Relaxed structures: Pnnm CuSe2(010) on Fm-3m Rb2PbCl6(110)

4 cells of CuSe2(010) on 1 of Rb2PbCl6(110), with [001] along [1-10]; the film is strained by +1.3% and −4.1% in the plane and +2.4% along its normal. The learned potential PET-MAD placed the film on the substrate, for up to three pairs of terminations. DFT then relaxed up to 6 Å on each side of the interface, with the rest of the substrate held and the rest of the film rigid, and the same atoms of each slab alone.

The interface (42 Cl, 16 Cu, 7 Pb, 14 Rb and 32 Se atoms), relaxed in r2SCAN+rVV10:
111
Lattice="7.1708 0 0 0 10.141 0 0 0 51.2" pbc="T T F"
Cl 5.288 0.001 6.687
Cl 1.875 10.137 6.691
Pb 7.167 -0.001 8.34
Cl 0 2.538 8.444
Cl 7.161 7.599 8.446
Rb 3.583 2.333 8.633
Rb 3.583 7.805 8.63
Cl 5.423 0.001 10.232
Cl 1.818 5.074 10.178
Cl 5.345 5.066 10.173
Cl 1.743 10.139 10.231
Cl 3.578 2.534 12.035
Rb 7.17 2.511 12.014
Pb 3.586 5.071 12.012
Rb 0.001 7.626 12.013
Cl 3.59 7.607 12.034
Cl 1.791 0 13.805
Cl 5.379 0 13.805
Cl 1.794 5.071 13.803
Cl 5.377 5.071 13.803
Pb 0 0 15.597
Cl 0 2.533 15.597
Rb 3.585 2.535 15.597
Cl 0 7.608 15.597
Rb 3.585 7.606 15.597
Cl 1.791 0 17.388
Cl 5.379 0 17.388
Cl 1.794 5.071 17.391
Cl 5.377 5.071 17.391
Rb 0 2.535 19.182
Cl 3.585 2.537 19.182
Pb 3.585 5.071 19.182
Rb 0 7.606 19.182
Cl 3.585 7.604 19.182
Cl 1.791 0 20.976
Cl 5.379 0 20.976
Cl 1.794 5.071 20.973
Cl 5.377 5.071 20.973
Pb 0 0 22.767
Cl 0 2.533 22.767
Rb 3.585 2.535 22.767
Cl 0 7.608 22.767
Rb 3.585 7.606 22.767
Cl 1.791 0 24.559
Cl 5.379 0 24.559
Cl 1.794 5.071 24.561
Cl 5.377 5.071 24.561
Cl 3.584 2.534 26.312
Pb 3.587 5.065 26.346
Cl 3.59 7.602 26.322
Rb 0.001 2.523 26.359
Rb 0.005 7.632 26.352
Cl 1.85 0.036 28.107
Cl 5.338 0.043 28.113
Cl 1.822 5.058 28.178
Cl 5.354 5.052 28.177
Rb 3.589 2.392 29.7
Rb 3.598 7.744 29.664
Cl 0.003 7.529 29.838
Pb 0.013 0.012 29.942
Cl 0.015 2.655 29.98
Cl 1.88 10.035 31.906
Cl 5.335 10.039 31.916
Se 0.031 2.694 33.549
Se 3.615 7.644 33.467
Se 0.031 7.656 33.483
Se 3.615 2.747 33.554
Cu 1.829 9.291 34.225
Cu 5.403 9.291 34.229
Cu 1.808 4.124 34.473
Cu 5.424 4.123 34.473
Se 0.031 0.814 34.929
Se 3.615 0.802 34.872
Se 0.031 5.792 34.861
Se 3.616 5.774 34.85
Se 1.824 8.348 36.669
Se 5.412 8.348 36.668
Se 1.823 3.269 36.813
Se 5.412 3.269 36.813
Cu 3.617 1.644 37.406
Cu 0.032 1.65 37.442
Cu 0.033 6.762 37.438
Cu 3.618 6.755 37.403
Se 1.83 0.051 38.109
Se 5.404 0.052 38.108
Se 1.829 5.187 38.15
Se 5.407 5.187 38.149
Se 0.034 2.622 39.918
Se 3.619 2.622 39.918
Se 0.034 7.693 39.918
Se 3.619 7.693 39.918
Cu 1.824 4.207 40.649
Cu 5.409 4.207 40.649
Cu 1.824 9.278 40.649
Cu 5.409 9.278 40.649
Se 0.03 0.739 41.304
Se 3.615 0.739 41.304
Se 0.03 5.81 41.304
Se 3.615 5.81 41.304
Se 1.826 3.328 43.231
Se 5.412 3.328 43.231
Se 1.826 8.398 43.231
Se 5.412 8.398 43.231
Cu 0.033 1.62 43.616
Cu 3.619 1.62 43.616
Cu 0.033 6.691 43.616
Cu 3.619 6.691 43.616
Se 1.825 0.201 44.561
Se 5.41 0.201 44.561
Se 1.825 5.271 44.561
Se 5.41 5.271 44.561

The slab of Fm-3m Rb2PbCl6(110) alone (42 Cl, 7 Pb and 14 Rb atoms), relaxed in r2SCAN+rVV10:
63
Lattice="7.1708 0 0 0 10.141 0 0 0 38.4" pbc="T T F"
Cl 5.288 0.001 6.705
Cl 1.875 10.137 6.709
Pb 7.167 -0.001 8.358
Cl 0 2.538 8.462
Cl 7.161 7.599 8.464
Rb 3.583 7.805 8.648
Rb 3.583 2.333 8.652
Cl 1.818 5.074 10.196
Cl 5.345 5.066 10.191
Cl 1.743 10.139 10.25
Cl 5.423 0.001 10.251
Rb 7.17 2.511 12.032
Pb 3.586 5.071 12.03
Rb 0.001 7.626 12.031
Cl 3.578 2.534 12.053
Cl 3.59 7.607 12.053
Cl 1.791 0 13.823
Cl 5.379 0 13.823
Cl 1.794 5.071 13.821
Cl 5.377 5.071 13.821
Pb 0 0 15.615
Cl 0 2.533 15.615
Rb 3.585 2.535 15.615
Cl 0 7.608 15.615
Rb 3.585 7.606 15.615
Cl 1.791 0 17.406
Cl 5.379 0 17.406
Cl 1.794 5.071 17.409
Cl 5.377 5.071 17.409
Rb 0 2.535 19.2
Cl 3.585 2.537 19.2
Pb 3.585 5.071 19.2
Rb 0 7.606 19.2
Cl 3.585 7.604 19.2
Cl 1.791 0 20.994
Cl 5.379 0 20.994
Cl 1.794 5.071 20.992
Cl 5.377 5.071 20.992
Pb 0 0 22.786
Cl 0 2.533 22.786
Rb 3.585 2.535 22.786
Cl 0 7.608 22.786
Rb 3.585 7.606 22.786
Cl 1.791 0 24.577
Cl 5.379 0 24.577
Cl 1.794 5.071 24.58
Cl 5.377 5.071 24.58
Cl 3.582 2.536 26.342
Cl 3.589 7.603 26.344
Rb 0.002 2.507 26.381
Pb 3.586 5.07 26.369
Rb 0.001 7.631 26.383
Cl 5.424 0.004 28.14
Cl 1.749 10.137 28.139
Cl 1.817 5.072 28.19
Cl 5.357 5.065 28.189
Rb 3.585 2.328 29.751
Rb 3.587 7.814 29.751
Cl 0.009 2.539 29.916
Cl 7.166 7.603 29.914
Pb 0.002 0 30.043
Cl 5.284 0.004 31.689
Cl 1.89 10.135 31.689

The strained slab of Pnnm CuSe2(010) alone (16 Cu and 32 Se atoms), relaxed in r2SCAN+rVV10:
48
Lattice="7.1708 0 0 0 10.141 0 0 0 25.6" pbc="T T F"
Se 0.037 2.728 7.254
Se 3.622 2.728 7.255
Se 0.037 7.798 7.254
Se 3.622 7.799 7.254
Cu 1.829 4.143 8.187
Cu 5.414 4.143 8.186
Cu 1.829 9.213 8.187
Cu 5.414 9.213 8.186
Se 0.036 0.736 8.528
Se 3.622 0.736 8.53
Se 0.036 5.807 8.528
Se 3.622 5.807 8.529
Se 1.829 3.235 10.52
Se 5.415 3.235 10.519
Se 1.83 8.306 10.52
Se 5.416 8.306 10.519
Cu 0.036 1.648 11.204
Cu 3.622 1.646 11.199
Cu 0.037 6.718 11.204
Cu 3.623 6.717 11.199
Se 1.83 0.072 11.88
Se 5.415 0.071 11.88
Se 1.83 5.143 11.88
Se 5.415 5.142 11.88
Se 0.039 2.605 13.674
Se 3.625 2.605 13.674
Se 0.039 7.675 13.674
Se 3.625 7.675 13.674
Cu 1.829 4.19 14.405
Cu 5.415 4.19 14.405
Cu 1.829 9.26 14.405
Cu 5.415 9.26 14.405
Se 0.035 0.722 15.06
Se 3.62 0.722 15.06
Se 0.035 5.792 15.06
Se 3.62 5.792 15.06
Se 1.832 3.31 16.987
Se 5.417 3.31 16.987
Se 1.832 8.381 16.987
Se 5.417 8.381 16.987
Cu 0.039 1.603 17.372
Cu 3.624 1.603 17.372
Cu 0.039 6.673 17.372
Cu 3.624 6.673 17.372
Se 1.83 0.183 18.317
Se 5.416 0.183 18.317
Se 1.83 5.253 18.317
Se 5.416 5.253 18.317
